Relaxed structures from a DFT study of an O vacancy in a stack of amorphous HfO2 between TiN(001) electrodes with 5.2 more O per nm²

They can include metastable forms and reference structures, such as a clean host or a free molecule. Learned potentials proposed many of the starting structures, and made any amorphous part.

A periodic cell (Hf53N65O117Ti65), relaxed in r2SCAN:
300
Lattice="10.79 0 0 0 10.79 0 0.7237 -0.3621 28.615" pbc="T T T"
Ti 1.772 1.555 0.001
Ti 3.499 3.985 0.021
N 2.151 10.264 0.013
Ti 4.371 10.717 0.04
N 3.925 1.957 0.117
Ti 10.116 3.166 0.09
N 9.702 5.242 0.076
N 3.031 6.141 0.077
N 7.23 6.921 0.119
Ti 2.554 8.218 0.076
N 8.884 9.418 0.099
N 6.383 0.306 0.196
N 10.492 1.111 0.212
N 8.011 2.749 0.23
N 1.388 3.593 0.192
N 5.569 4.428 0.158
N 0.542 7.777 0.161
N 4.79 8.619 0.158
Ti 6.414 0.316 2.239
N 8.447 0.692 2.227
Ti 10.476 1.072 2.243
N 1.805 1.528 2.18
Ti 3.933 1.952 2.227
N 5.962 2.357 2.223
Ti 7.996 2.749 2.238
N 10.101 3.184 2.204
N 3.476 4.026 2.167
Ti 5.562 4.412 2.225
N 7.627 4.846 2.19
Ti 9.689 5.277 2.244
N 0.973 5.683 2.179
Ti 3.042 6.108 2.213
N 5.137 6.519 2.176
Ti 7.23 6.926 2.231
N 9.273 7.34 2.176
Ti 0.519 7.788 2.21
N 2.629 8.189 2.16
Ti 4.748 8.606 2.206
N 6.809 9.009 2.179
Ti 8.886 9.425 2.224
N 0.134 9.836 2.229
Ti 2.162 10.256 2.211
N 4.294 10.668 2.171
Ti 1.406 3.59 2.25
Ti 1.802 1.524 4.315
N 3.881 1.942 4.339
Ti 10.099 3.178 4.318
N 1.389 3.603 4.349
Ti 3.47 4.01 4.298
N 5.54 4.424 4.332
Ti 7.618 4.838 4.337
N 9.688 5.264 4.333
Ti 0.967 5.678 4.318
N 3.047 6.092 4.311
Ti 5.124 6.506 4.34
N 7.202 6.923 4.316
N 0.553 7.758 4.333
Ti 2.636 8.182 4.305
N 4.709 8.59 4.317
Ti 6.78 9.006 4.333
N 8.856 9.417 4.339
N 2.214 10.25 4.321
Ti 4.289 10.668 4.293
N 6.369 0.284 4.359
Ti 8.443 0.698 4.376
N 10.513 1.112 4.356
Ti 5.959 2.349 4.367
N 8.026 2.766 4.359
Ti 9.273 7.344 4.354
Ti 0.131 9.84 4.384
Ti 1.391 3.591 6.439
Ti 5.538 4.377 6.431
Ti 9.698 5.231 6.438
Ti 3.02 6.056 6.411
N 5.117 6.495 6.443
Ti 7.21 6.927 6.411
Ti 0.547 7.761 6.446
Ti 4.701 8.62 6.416
Ti 2.24 10.274 6.441
N 4.289 10.661 6.445
Ti 6.337 0.286 6.48
N 8.435 0.696 6.515
Ti 10.52 1.135 6.463
N 1.801 1.534 6.492
Ti 3.871 1.931 6.469
N 5.949 2.34 6.509
Ti 8.035 2.745 6.47
N 10.105 3.184 6.474
N 3.462 4.002 6.468
N 7.612 4.837 6.483
N 0.964 5.674 6.473
N 9.269 7.347 6.494
N 2.626 8.17 6.465
N 6.763 8.999 6.499
Ti 8.818 9.442 6.459
N 10.93 9.838 6.509
N 10.546 1.13 8.54
N 3.853 1.939 8.513
N 8.013 2.766 8.53
N 5.57 4.386 8.543
N 9.659 5.267 8.49
N 3.017 6.051 8.451
Ti 5.129 6.454 8.507
N 7.192 6.911 8.466
N 4.664 8.579 8.517
N 2.234 10.258 8.506
N 6.345 0.263 8.591
N 1.404 3.6 8.56
Ti 9.211 7.384 8.643
N 0.56 7.782 8.561
Ti 2.668 8.168 8.608
N 8.813 9.412 8.559
Ti 7.651 4.846 8.682
Ti 0.975 5.659 8.724
Ti 10.957 9.868 8.656
Ti 8.443 0.68 8.838
Ti 1.793 1.549 8.824
Ti 5.962 2.33 8.82
Ti 6.676 8.952 8.786
Ti 10.095 3.18 8.895
Ti 3.431 4.002 8.853
Ti 4.257 -0.074 9.01
O 5.035 6.189 10.368
O 0.689 5.825 10.512
O 2.663 8.003 10.515
O 0.285 9.822 10.546
O 8.659 0.804 10.588
O 5.722 2.45 10.628
O 10.01 3.449 10.607
O 7.638 4.916 10.602
O 9.325 7.389 10.586
O 6.37 8.542 10.614
O 4.189 0.21 10.729
O 1.913 1.496 10.73
O 3.698 3.869 10.654
Hf 5.747 4.466 11.265
Hf 0.653 7.868 11.27
Hf 9.642 5.261 11.585
Hf 4.362 7.632 11.605
Hf 3.792 1.994 11.914
Hf 7.913 8.396 11.935
Hf 1.04 0.216 12.081
O 7.294 10.339 12.418
Hf 8.481 1.203 12.525
O 7.386 2.778 12.634
O 10.876 6.622 12.723
O 9.661 8.96 12.748
O 1.577 9.128 12.683
O 5.45 6.075 12.751
O 8.284 6.471 12.844
O 2.987 6.818 12.905
O 10.505 1.394 13.017
O 2.416 3.414 13.007
O 4.899 3.612 13.011
O 4.527 9.002 13.044
O 2.599 0.812 13.199
O 10.04 4.231 13.212
O 5.005 1.114 13.62
Hf 3.42 5.084 13.831
O 6.995 8.255 13.808
Hf 0.687 3.251 14.074
Hf 9.701 7.471 14.148
Hf 6.097 10.084 14.077
Hf 2.808 8.627 14.279
Hf 6.314 2.69 14.39
O 7.541 0.971 14.537
Hf 6.602 6.29 14.462
O 7.323 4.44 14.717
O 1.673 4.92 14.954
O 0.763 7.801 15.017
Hf 3.337 0.928 15.223
O 4.834 5.297 15.265
O 4.388 9.864 15.329
O 1.866 10.099 15.345
O 1.729 2.102 15.596
O 8.531 6.429 15.599
O 3.17 7.143 15.622
O 9.223 8.869 15.583
O 10.138 3.175 15.752
O 10.092 0.565 15.945
O 4.777 2.377 15.902
O 6.82 9.91 16.107
Hf 8.709 4.427 16.287
O 6.187 7.298 16.27
Hf 10.989 9.476 16.377
O 7.386 2.663 16.451
Hf 1.369 6.411 16.467
Hf 8.178 0.683 16.587
Hf 11.17 1.933 17.106
O 10.522 5.337 17.074
Hf 4.531 6.424 17.125
Hf 7.888 8.191 17.093
O 3.526 0.445 17.287
Hf 5.078 9.855 17.386
O 11.201 7.846 17.597
Hf 5.668 2.76 17.711
O 4.03 8.277 17.849
O 0.795 -0.006 17.917
O 5.751 4.773 17.884
O 2.684 5.831 17.909
O 8.976 9.854 17.868
O 6.47 0.803 18.017
O 9.362 1.672 18.199
O 8.401 4.357 18.283
O 8.312 6.794 18.464
O 6.503 8.857 18.57
O 1.692 2.183 18.655
Hf 10.027 5.8 18.96
Hf 2.593 0.388 19.113
O 4.528 2.085 19.276
O 10.679 3.908 19.431
O 4.911 6.482 19.432
Hf 9.998 -0.153 19.45
O 4.558 10.281 19.538
Hf 6.886 5.508 19.622
O 6.786 2.945 19.709
Hf 8.84 2.918 19.887
Hf 2.89 6.18 20.013
O 0.853 6.583 20.004
Hf 6.246 0.704 20.121
O 2.937 4.166 20.157
O 1.111 10.002 20.201
Hf 5.269 8.386 20.258
O 8.28 0.809 20.47
O 10.539 1.569 20.604
Hf 1.298 3.006 20.616
O 8.681 5.067 20.609
O 7.114 7.316 20.678
O 9.571 9.059 20.652
O 3.012 8.077 20.781
O 2.618 1.388 20.878
Hf 4.468 3.105 21.043
Hf 0.667 8.263 21.158
O 5.659 4.722 21.38
O 6.398 9.811 21.459
O 5.406 1.462 21.827
O 8.792 3.019 22.042
O 11.332 4.31 22.058
O 2.873 5.993 22.136
O 9.887 7.078 22.072
Hf 8.217 8.247 22.134
O 5.157 7.46 22.175
Hf 9.524 1.188 22.438
O 3.71 10.051 22.403
O 2.996 3.065 22.562
Hf 9.458 5.04 22.662
Hf 2.675 0.907 22.893
O 8.754 10.188 22.908
O 0.67 1.379 23.018
O 1.304 8.416 23.048
Hf 3.396 7.931 23.051
Hf 5.85 5.684 23.198
O 7.718 6.273 23.155
Hf 5.591 -0.214 23.308
Hf 1.978 4.788 23.506
O 6.38 3.812 24.217
O 10.933 5.761 24.204
O 6.785 9.106 24.239
O 6.981 0.977 24.258
O 4.213 1.221 24.27
O 9.231 4.01 24.43
O 3.915 4.634 24.387
O 1.893 -0.03 24.59
O 9.461 1.326 24.572
O 2.433 6.747 24.622
O 4.968 6.876 24.574
O 9.582 8.635 24.646
O 4.247 9.256 24.599
O 1.212 3.351 24.833
Hf 11.241 7.705 24.925
Hf 4.788 2.945 25.127
Hf 8.429 10.204 25.09
Hf 7.888 2.661 25.23
Hf 11.423 1.45 25.312
Hf 5.688 8.33 25.922
Hf 10.494 4.624 25.992
Hf 3.694 5.891 26.104
Hf 3.037 9.998 26.117
O 1.286 8.904 26.404
O 6.194 2.498 26.472
O 10.247 -0.132 26.646
O 10.205 6.677 26.586
O 2.324 1.083 26.743
O 8.08 1.065 26.73
O 8.484 4.181 26.74
O 1.714 5.314 26.731
O 7.543 8.916 26.687
O 10.691 2.714 26.827
O 4.049 3.889 26.764
O 5.738 6.338 26.774
O 3.663 7.92 26.765
O 5.029 10.197 26.768
Ti 11.428 9.567 28.116
Ti 9.175 0.432 28.193
Ti 6.764 1.921 28.197
Ti 10.024 6.922 28.425
Ti 8.306 4.449 28.545
Ti 1.709 5.286 28.594
Ti 5.922 6.179 28.591
Ti 7.571 8.678 28.56

A periodic cell (Hf53N65O118Ti65), relaxed in r2SCAN:
301
Lattice="10.79 0 0 0 10.79 0 0.7237 -0.3621 28.615" pbc="T T T"
Ti 3.488 3.978 0.024
N 2.14 10.256 0.011
Ti 4.359 10.71 0.04
N 3.914 1.949 0.117
Ti 10.105 3.158 0.092
N 9.691 5.235 0.071
N 3.018 6.13 0.074
N 7.22 6.914 0.118
Ti 2.539 8.206 0.079
N 8.874 9.411 0.099
N 6.372 0.297 0.197
N 10.484 1.105 0.214
N 8.002 2.742 0.232
N 1.378 3.584 0.19
N 5.559 4.422 0.159
N 0.532 7.767 0.16
N 4.779 8.61 0.153
Ti 6.405 0.31 2.238
N 8.439 0.686 2.225
Ti 10.47 1.067 2.243
N 1.797 1.523 2.178
Ti 3.924 1.946 2.225
N 5.954 2.351 2.219
Ti 7.988 2.744 2.237
N 10.094 3.179 2.202
Ti 1.398 3.584 2.249
N 3.468 4.02 2.165
Ti 5.554 4.407 2.224
N 7.619 4.841 2.188
Ti 9.681 5.272 2.242
N 0.965 5.677 2.177
Ti 3.033 6.101 2.211
N 5.129 6.513 2.174
Ti 7.223 6.92 2.229
N 9.265 7.335 2.174
Ti 0.51 7.782 2.21
N 2.621 8.183 2.159
Ti 4.739 8.6 2.204
N 6.801 9.003 2.178
Ti 8.878 9.42 2.223
N 0.126 9.83 2.224
Ti 2.154 10.251 2.209
N 4.286 10.661 2.169
Ti 1.797 1.521 4.313
N 3.875 1.939 4.337
Ti 10.093 3.175 4.315
N 1.384 3.6 4.346
Ti 3.464 4.007 4.294
N 5.535 4.421 4.329
Ti 7.613 4.835 4.334
N 9.683 5.261 4.331
Ti 0.962 5.675 4.315
N 3.042 6.088 4.309
Ti 5.119 6.503 4.336
N 7.197 6.92 4.314
N 0.548 7.755 4.331
Ti 2.631 8.178 4.302
N 4.703 8.587 4.315
Ti 6.774 9.003 4.332
N 8.851 9.414 4.337
N 2.209 10.246 4.318
Ti 4.283 10.664 4.29
N 6.364 0.281 4.357
Ti 8.437 0.694 4.374
N 10.508 1.109 4.354
Ti 5.953 2.345 4.364
N 8.021 2.763 4.356
Ti 9.268 7.341 4.351
Ti 0.126 9.837 4.38
Ti 1.388 3.591 6.435
Ti 5.536 4.376 6.427
Ti 9.696 5.231 6.435
Ti 3.018 6.055 6.407
N 5.116 6.495 6.439
Ti 7.208 6.926 6.407
Ti 0.546 7.761 6.443
Ti 4.699 8.619 6.413
Ti 2.238 10.273 6.438
N 4.286 10.66 6.442
Ti 6.334 0.285 6.477
N 8.432 0.695 6.511
Ti 10.518 1.135 6.459
N 1.799 1.533 6.487
Ti 3.869 1.931 6.465
N 5.947 2.339 6.505
Ti 8.032 2.745 6.466
N 10.102 3.184 6.47
N 3.46 4.002 6.463
N 7.61 4.837 6.478
N 0.962 5.673 6.468
N 9.268 7.346 6.491
N 2.624 8.169 6.462
N 6.761 8.998 6.498
Ti 8.816 9.441 6.456
N 10.928 9.837 6.505
N 3.018 6.052 8.445
N 10.546 1.132 8.533
N 3.853 1.942 8.508
N 8.012 2.77 8.524
N 5.57 4.387 8.534
N 9.661 5.268 8.484
Ti 5.129 6.452 8.503
N 7.193 6.913 8.462
N 4.666 8.579 8.518
N 2.235 10.259 8.501
N 6.343 0.264 8.587
N 1.402 3.602 8.554
Ti 9.214 7.386 8.642
N 0.563 7.786 8.558
Ti 2.67 8.168 8.606
N 8.812 9.413 8.558
Ti 7.653 4.85 8.678
Ti 0.976 5.658 8.72
Ti 10.959 9.871 8.654
Ti 8.442 0.683 8.828
Ti 1.792 1.553 8.816
Ti 5.963 2.336 8.815
Ti 3.434 4.004 8.85
Ti 6.677 8.952 8.78
Ti 10.092 3.183 8.893
Ti 4.256 -0.069 9.006
O 5.039 6.183 10.362
O 0.695 5.827 10.504
O 2.679 8.002 10.509
O 0.291 9.834 10.539
O 8.661 0.828 10.572
O 5.726 2.458 10.624
O 10.005 3.451 10.605
O 3.703 3.873 10.648
O 7.649 4.93 10.594
O 9.337 7.396 10.58
O 6.379 8.544 10.62
O 4.189 0.222 10.723
O 1.912 1.512 10.717
Hf 5.769 4.472 11.276
Hf 0.67 7.881 11.265
Hf 9.653 5.269 11.588
Hf 4.402 7.654 11.583
Hf 3.794 2.02 11.895
Hf 7.942 8.42 11.929
Hf 1.042 0.235 12.077
O 7.335 10.37 12.407
Hf 8.488 1.264 12.501
O 7.378 2.844 12.617
O 5.485 6.107 12.741
O 10.902 6.621 12.71
O 9.704 8.963 12.732
O 1.61 9.15 12.659
O 8.308 6.494 12.84
O 3.022 6.85 12.905
O 10.498 1.4 13.004
O 2.42 3.462 13.007
O 4.898 3.639 13.012
O 4.559 9.029 13.024
O 2.604 0.865 13.179
O 10.048 4.231 13.211
O 5.017 1.14 13.613
Hf 3.428 5.118 13.843
O 7.026 8.292 13.797
Hf 0.723 3.318 14.108
Hf 9.744 7.487 14.14
Hf 6.124 10.12 14.058
Hf 2.849 8.631 14.252
Hf 6.325 2.737 14.386
O 7.552 1.019 14.511
Hf 6.627 6.332 14.454
O 7.35 4.479 14.724
O 1.692 4.972 14.962
O 0.802 7.83 14.972
Hf 3.354 0.95 15.192
O 4.865 5.307 15.261
O 4.424 9.877 15.32
O 1.909 10.158 15.258
O 1.756 2.137 15.612
O 8.541 6.49 15.587
O 3.217 7.18 15.634
O 9.282 8.905 15.571
O 10.198 3.311 15.819
O 10.12 0.683 15.91
O 4.781 2.403 15.89
O 6.865 9.938 16.093
Hf 8.715 4.494 16.308
O 6.189 7.343 16.25
Hf 11.059 9.58 16.295
O 7.383 2.693 16.44
Hf 1.401 6.523 16.524
Hf 8.221 0.739 16.564
Hf 11.202 2.014 17.143
O 10.479 5.547 17.138
Hf 4.57 6.41 17.118
Hf 7.921 8.273 17.058
O 3.556 0.438 17.267
Hf 5.104 9.848 17.368
O 0.792 8.118 17.539
Hf 5.658 2.729 17.693
O 8.995 9.956 17.808
O 0.816 0.074 17.875
O 5.772 4.746 17.886
O 2.728 5.802 17.893
O 4.12 8.245 17.92
O 6.481 0.819 18.014
O 9.39 1.677 18.206
O 8.475 4.218 18.282
O 8.004 6.516 18.313
O 6.551 8.907 18.576
O 1.726 2.197 18.695
O 8.967 7.558 18.754
Hf 2.608 0.383 19.087
Hf 9.95 5.679 19.061
O 4.531 2.048 19.278
Hf 10.033 -0.15 19.409
O 10.701 3.844 19.484
O 4.885 6.401 19.465
O 4.554 10.254 19.523
O 6.752 3.005 19.75
Hf 6.721 5.317 19.739
Hf 8.828 2.858 19.893
O 0.831 6.556 19.931
Hf 2.854 6.128 20
Hf 6.227 0.64 20.115
O 1.146 9.97 20.13
O 2.918 4.123 20.177
Hf 5.26 8.331 20.204
O 8.255 0.797 20.445
O 10.536 1.515 20.604
O 8.614 5.004 20.622
Hf 1.298 2.945 20.694
O 7.09 7.243 20.652
O 9.615 9.164 20.742
O 2.99 8.034 20.764
O 2.655 1.345 20.889
Hf 4.418 3.021 21.063
Hf 0.678 8.242 21.112
O 5.582 4.663 21.445
O 6.374 9.75 21.441
O 5.417 1.411 21.829
O 9.861 7.033 21.981
O 8.799 2.966 22.058
O 11.303 4.296 22.072
O 2.817 5.972 22.13
Hf 8.203 8.215 22.076
O 5.134 7.415 22.163
Hf 9.499 1.12 22.423
O 3.695 10.012 22.403
O 2.925 3.025 22.562
Hf 9.432 5.007 22.672
Hf 2.649 0.852 22.91
O 8.639 10.169 22.926
O 0.65 1.348 22.995
Hf 3.376 7.904 23.032
O 1.279 8.391 23.016
Hf 5.831 5.674 23.234
O 7.706 6.258 23.151
Hf 5.578 -0.249 23.311
Hf 1.949 4.779 23.517
O 6.365 3.798 24.232
O 10.898 5.757 24.199
O 6.928 0.965 24.289
O 4.183 1.201 24.262
O 6.74 9.085 24.272
O 9.21 3.99 24.438
O 3.895 4.606 24.381
O 1.852 -0.061 24.598
O 9.437 1.291 24.557
O 2.413 6.729 24.618
O 4.944 6.86 24.586
O 9.581 8.64 24.635
O 4.214 9.233 24.604
O 1.172 3.336 24.832
Hf 11.229 7.697 24.923
Hf 4.776 2.918 25.135
Hf 8.392 10.179 25.092
Hf 7.872 2.635 25.234
Hf 11.391 1.432 25.318
Hf 5.662 8.318 25.942
Hf 10.473 4.613 25.996
Hf 3.675 5.872 26.106
Hf 3.017 9.979 26.121
O 1.268 8.886 26.412
O 6.181 2.487 26.485
O 10.191 6.672 26.582
O 10.241 -0.135 26.653
O 2.309 1.073 26.737
O 8.072 1.053 26.733
O 8.467 4.171 26.743
O 1.698 5.299 26.727
O 7.529 8.899 26.693
O 10.669 2.699 26.829
O 4.034 3.873 26.762
O 5.721 6.319 26.776
O 3.641 7.901 26.768
O 5.009 10.187 26.768
Ti 11.417 9.559 28.122
Ti 9.166 0.425 28.195
Ti 6.753 1.913 28.207
Ti 10.014 6.915 28.422
Ti 8.295 4.443 28.546
Ti 2.485 1.187 28.611
Ti 1.696 5.276 28.595
Ti 5.912 6.169 28.592
Ti 7.56 8.67 28.565

A periodic cell (Hf53N65O117Ti65), relaxed in HSE06:
300
Lattice="10.79 0 0 0 10.79 0 0.7237 -0.3621 28.615" pbc="T T T"
Ti 1.78 1.581 0.041
Ti 3.482 3.997 0.049
Ti 0.978 5.617 0.01
Ti 5.215 6.576 0.016
Ti 10.134 3.165 0.121
N 9.699 5.248 0.111
N 3.021 6.145 0.114
N 7.235 6.919 0.139
Ti 2.512 8.199 0.096
N 8.89 9.418 0.123
N 2.156 10.253 0.055
Ti 4.38 10.686 0.066
N 6.377 0.315 0.219
N 10.483 1.12 0.247
N 3.918 1.96 0.154
N 1.398 3.588 0.214
N 5.572 4.439 0.193
N 0.562 7.754 0.199
N 4.786 8.629 0.187
N 7.998 2.762 0.255
N 8.444 0.699 2.221
N 1.804 1.526 2.193
Ti 3.976 1.941 2.244
N 5.963 2.361 2.206
N 10.106 3.193 2.217
N 3.472 4.031 2.174
Ti 5.546 4.38 2.237
N 7.63 4.855 2.199
N 0.978 5.679 2.19
Ti 3.014 6.134 2.244
N 5.135 6.534 2.191
N 9.269 7.338 2.176
Ti 0.504 7.8 2.231
N 2.624 8.2 2.163
Ti 4.747 8.642 2.24
N 6.81 9.015 2.192
Ti 8.908 9.406 2.248
N 0.126 9.844 2.233
Ti 2.127 10.243 2.232
N 4.297 10.672 2.18
Ti 6.432 0.362 2.267
Ti 10.444 1.057 2.266
Ti 7.955 2.779 2.259
Ti 1.441 3.586 2.287
Ti 9.713 5.304 2.269
Ti 7.247 6.904 2.261
Ti 1.771 1.564 4.318
N 3.877 1.952 4.334
Ti 10.114 3.15 4.327
Ti 3.455 4.036 4.3
N 5.548 4.437 4.333
Ti 7.629 4.865 4.336
N 9.68 5.267 4.335
Ti 0.951 5.642 4.309
N 3.05 6.092 4.315
Ti 5.153 6.544 4.332
N 7.204 6.934 4.312
N 0.552 7.763 4.338
Ti 2.678 8.167 4.308
N 4.703 8.597 4.319
Ti 6.74 8.994 4.336
N 8.852 9.431 4.338
N 2.218 10.256 4.315
Ti 4.274 10.649 4.295
N 6.366 0.288 4.353
Ti 8.465 0.698 4.37
N 10.514 1.116 4.351
Ti 5.965 2.353 4.366
N 8.03 2.769 4.355
N 1.387 3.615 4.352
Ti 9.235 7.366 4.356
Ti 0.147 9.889 4.381
Ti 10.489 1.127 6.434
Ti 3.907 1.922 6.444
Ti 1.422 3.596 6.41
Ti 5.518 4.34 6.408
Ti 9.726 5.267 6.42
Ti 2.987 6.085 6.386
N 5.12 6.505 6.429
Ti 7.231 6.907 6.373
Ti 0.543 7.775 6.435
Ti 4.688 8.667 6.382
Ti 8.843 9.433 6.435
Ti 2.214 10.275 6.413
N 4.289 10.667 6.439
Ti 6.358 0.334 6.459
N 8.436 0.705 6.5
N 1.8 1.541 6.478
N 5.951 2.347 6.51
Ti 7.998 2.769 6.45
N 10.108 3.193 6.455
N 3.461 4.01 6.465
N 7.613 4.845 6.471
N 0.967 5.677 6.465
N 9.265 7.356 6.489
N 2.63 8.184 6.458
N 6.765 9.005 6.48
N 10.928 9.853 6.505
N 3.007 6.069 8.414
N 7.199 6.916 8.442
N 10.537 1.13 8.517
N 3.864 1.952 8.479
N 8.005 2.773 8.494
N 1.405 3.62 8.531
N 5.575 4.393 8.512
N 9.661 5.284 8.45
Ti 5.157 6.482 8.472
N 0.563 7.796 8.521
N 4.658 8.591 8.486
N 8.817 9.421 8.522
N 2.229 10.264 8.476
N 6.346 0.288 8.553
Ti 7.656 4.87 8.649
Ti 9.18 7.41 8.619
Ti 2.699 8.15 8.583
Ti 10.996 9.91 8.633
Ti 0.967 5.644 8.697
Ti 6.663 8.943 8.748
Ti 8.452 0.674 8.817
Ti 1.789 1.579 8.793
Ti 5.971 2.339 8.794
Ti 10.102 3.178 8.838
Ti 3.428 4.007 8.804
Ti 4.244 -0.055 8.96
O 5.02 6.208 10.323
O 10.015 3.467 10.534
O 0.688 5.837 10.467
O 9.319 7.397 10.547
O 2.668 8.005 10.479
O 0.292 9.828 10.513
O 8.638 0.794 10.554
O 5.736 2.469 10.585
O 3.697 3.871 10.603
O 7.631 4.922 10.556
O 6.378 8.546 10.572
O 4.189 0.228 10.664
O 1.919 1.51 10.691
Hf 5.729 4.486 11.206
Hf 0.651 7.874 11.224
Hf 9.65 5.256 11.549
Hf 4.361 7.633 11.588
Hf 3.794 2.009 11.878
Hf 7.904 8.381 11.913
Hf 1.061 0.222 12.047
O 7.289 10.318 12.409
Hf 8.487 1.164 12.506
O 7.412 2.739 12.64
O 1.579 9.128 12.648
O 5.456 6.076 12.712
O 10.871 6.626 12.676
O 9.643 8.948 12.728
O 8.29 6.462 12.82
O 2.995 6.819 12.887
O 10.508 1.363 12.981
O 2.432 3.424 12.994
O 4.914 3.61 12.966
O 4.521 8.998 13.03
O 2.608 0.833 13.166
O 10.076 4.214 13.158
O 5.007 1.109 13.613
Hf 3.428 5.085 13.812
O 6.989 8.239 13.79
Hf 0.707 3.264 14.069
Hf 9.711 7.465 14.121
Hf 6.097 10.071 14.07
Hf 2.801 8.613 14.256
Hf 6.323 2.672 14.366
Hf 6.616 6.273 14.439
O 7.533 0.943 14.536
O 7.327 4.422 14.723
O 1.684 4.921 14.939
O 0.77 7.794 14.988
Hf 3.345 0.921 15.205
O 4.843 5.301 15.236
O 4.393 9.864 15.32
O 1.873 10.102 15.305
O 1.734 2.096 15.586
O 8.549 6.407 15.568
O 3.171 7.136 15.611
O 9.235 8.843 15.583
O 10.161 3.201 15.755
O 10.085 0.574 15.942
O 4.793 2.361 15.897
O 6.823 9.89 16.109
Hf 8.713 4.426 16.294
O 6.212 7.264 16.259
Hf 11.002 9.484 16.345
O 7.398 2.649 16.452
Hf 1.373 6.423 16.474
Hf 8.175 0.668 16.589
Hf 11.174 1.928 17.097
O 10.521 5.36 17.107
Hf 4.536 6.417 17.107
Hf 7.89 8.178 17.094
O 3.524 0.433 17.28
Hf 5.08 9.848 17.384
O 0.493 7.897 17.562
Hf 5.679 2.748 17.706
O 4.051 8.259 17.829
O 0.796 -0.004 17.901
O 5.748 4.763 17.886
O 2.697 5.828 17.906
O 8.979 9.845 17.863
O 6.47 0.794 18.017
O 9.375 1.658 18.207
O 8.406 4.334 18.294
O 8.311 6.769 18.461
O 6.502 8.846 18.567
O 1.672 2.172 18.674
Hf 10.009 5.757 19
Hf 2.591 0.387 19.106
O 4.532 2.076 19.278
Hf 10.008 -0.156 19.44
O 4.907 6.469 19.443
O 10.667 3.885 19.471
O 4.558 10.264 19.53
Hf 6.873 5.484 19.622
O 6.779 2.942 19.711
Hf 8.832 2.893 19.902
Hf 2.888 6.165 20.016
O 0.851 6.585 19.985
Hf 6.235 0.692 20.123
O 2.921 4.154 20.165
O 1.115 9.988 20.182
Hf 5.272 8.371 20.264
O 8.271 0.799 20.468
O 10.53 1.542 20.626
Hf 1.292 2.982 20.649
O 8.661 5.047 20.622
O 7.107 7.308 20.671
O 9.589 9.056 20.657
O 3.004 8.063 20.791
O 2.621 1.369 20.888
Hf 4.454 3.09 21.047
Hf 0.689 8.255 21.16
O 5.644 4.706 21.4
O 6.382 9.802 21.466
O 5.405 1.456 21.825
O 8.805 3.001 22.055
O 11.323 4.303 22.08
O 9.896 7.063 22.064
Hf 8.237 8.236 22.097
O 2.853 5.992 22.15
O 5.149 7.446 22.191
O 3.712 10.046 22.438
Hf 9.517 1.166 22.463
O 2.962 3.058 22.552
Hf 9.454 5.022 22.684
Hf 2.669 0.903 22.915
O 8.729 10.167 22.924
O 0.662 1.359 23.034
O 7.72 6.274 23.145
Hf 3.393 7.924 23.076
O 1.306 8.411 23.062
Hf 5.853 5.685 23.211
Hf 5.588 -0.206 23.328
Hf 1.971 4.784 23.521
O 10.923 5.758 24.23
O 6.985 0.991 24.279
O 4.224 1.244 24.263
O 6.38 3.821 24.261
O 6.755 9.136 24.301
O 3.896 4.612 24.415
O 9.226 4 24.458
O 1.907 0 24.631
O 9.463 1.302 24.603
O 2.429 6.739 24.646
O 4.971 6.861 24.605
O 4.223 9.247 24.64
O 9.599 8.659 24.696
O 1.197 3.348 24.855
Hf 11.242 7.705 24.955
Hf 8.409 10.195 25.123
Hf 4.802 2.946 25.164
Hf 7.893 2.652 25.272
Hf 11.42 1.456 25.351
Hf 10.496 4.623 26.02
Hf 5.67 8.329 25.959
Hf 3.69 5.883 26.134
Hf 3.022 9.988 26.165
O 1.269 8.915 26.434
O 6.201 2.494 26.516
O 10.212 6.676 26.625
O 10.247 -0.126 26.719
O 7.529 8.909 26.727
O 2.311 1.07 26.798
O 8.08 1.063 26.771
O 4.063 3.894 26.801
O 8.495 4.187 26.778
O 1.714 5.3 26.77
O 5.72 6.348 26.824
O 3.644 7.909 26.806
O 5.012 10.192 26.808
O 10.698 2.72 26.866
Ti 11.362 9.636 28.116
Ti 6.764 1.909 28.234
Ti 9.144 0.451 28.261
Ti 10.008 6.911 28.45
Ti 8.309 4.449 28.571
Ti 7.565 8.684 28.588
